Relaxed surfaces of Bi3TeS2 (P-3m1)

Miller indices refer to the conventional cell with roughly a = 4.3 Å, c = 24.1 Å. A slab's termination, or an adsorbate's site, needn't be the most stable one. Unless it was free, the lattice is the bulk crystal's, which may come from another functional.

A (0001) slab (6 Bi, 4 S and 2 Te atoms), relaxed in r2SCAN+rVV10:
12
Lattice="4.193 0 0 -2.0965 3.6312 0 0 0 35.4888" pbc="T T F"
S 0 2.421 7.23
Bi 0 0 8.542
S 2.096 1.21 10.34
Bi 0 2.421 12.074
Te 0 0 13.896
Bi 2.096 1.21 16.864
Bi 0 2.421 18.625
Te 0 0 21.593
Bi 2.096 1.21 23.415
S 0 2.421 25.148
Bi 0 0 26.947
S 2.096 1.21 28.258
